Relaxed structures: Pm-3m Ba3SnO(110) on Fm-3m La(110)

1 cell of Ba3SnO(110) on 2 of La(110), with [001] along [001]; the film is strained by −3.4% and −3.4% in the plane and +2.4% along its normal. The learned potential PET-MAD placed the film on the substrate, for up to three pairs of terminations. DFT then relaxed up to 6 Å on each side of the interface, with the rest of the substrate held and the rest of the film rigid, and the same atoms of each slab alone.

The interface (9 Ba, 14 La, 3 O and 3 Sn atoms), relaxed in r2SCAN+rVV10:
29
Lattice="0 5.2547 0 -7.4313 0 0 0 0 38.4" pbc="T T F"
La -3.722 5.223 7.294
La -0.006 5.223 7.294
La -5.588 2.608 8.919
La -1.872 2.608 8.919
La -7.429 0.001 10.779
La -3.714 0.001 10.779
La -5.573 2.627 12.642
La -1.858 2.627 12.642
La -7.377 5.252 14.519
La -3.655 5.253 14.692
La -5.545 2.627 16.319
La -1.738 2.631 16.425
La -7.047 0.014 17.896
La -3.546 0.002 18.703
Ba -6.261 2.637 20.532
Ba -1.138 0.007 21.852
Sn -4.664 0.008 22.023
O -0.745 2.635 22.308
Ba -2.772 2.634 23.947
Ba -6.541 2.635 24.192
Ba -4.554 0.007 26.052
Sn -0.838 0.005 26.055
O -4.556 2.636 26.052
Ba -6.578 2.632 27.891
Ba -2.733 2.633 28.142
Sn -4.631 0.004 29.77
O -0.525 2.634 30.106
Ba -1.08 0.007 30.381
Ba -5.864 2.633 31.532

The slab of Fm-3m La(110) alone (14 La atoms), relaxed in r2SCAN+rVV10:
14
Lattice="0 5.2547 0 -7.4313 0 0 0 0 24" pbc="T T F"
La -3.722 5.223 6.641
La -0.006 5.223 6.641
La -5.588 2.608 8.266
La -1.872 2.608 8.266
La -7.429 0.001 10.126
La -3.714 0.001 10.126
La -5.573 2.627 11.989
La -1.858 2.627 11.989
La -3.587 5.249 13.896
La -7.302 5.251 13.897
La -5.387 2.608 15.661
La -1.67 2.606 15.66
La -7.235 0.022 17.466
La -3.521 0.013 17.465

The strained slab of Pm-3m Ba3SnO(110) alone (9 Ba, 3 O and 3 Sn atoms), relaxed in r2SCAN+rVV10:
15
Lattice="0 5.2547 0 -7.4313 0 0 0 0 24" pbc="T T F"
Ba -5.481 2.636 6.494
Ba -0.706 0.01 7.805
O -0.114 2.636 7.96
Sn -4.258 0.009 8.287
Ba -2.34 2.637 10.015
Ba -6.157 2.637 10.127
Ba -4.165 0.01 12.012
Sn -0.449 0.008 12.015
O -4.167 2.639 12.012
Ba -6.189 2.635 13.851
Ba -2.344 2.636 14.102
Sn -4.242 0.007 15.73
O -0.136 2.638 16.066
Ba -0.691 0.01 16.341
Ba -5.475 2.636 17.492
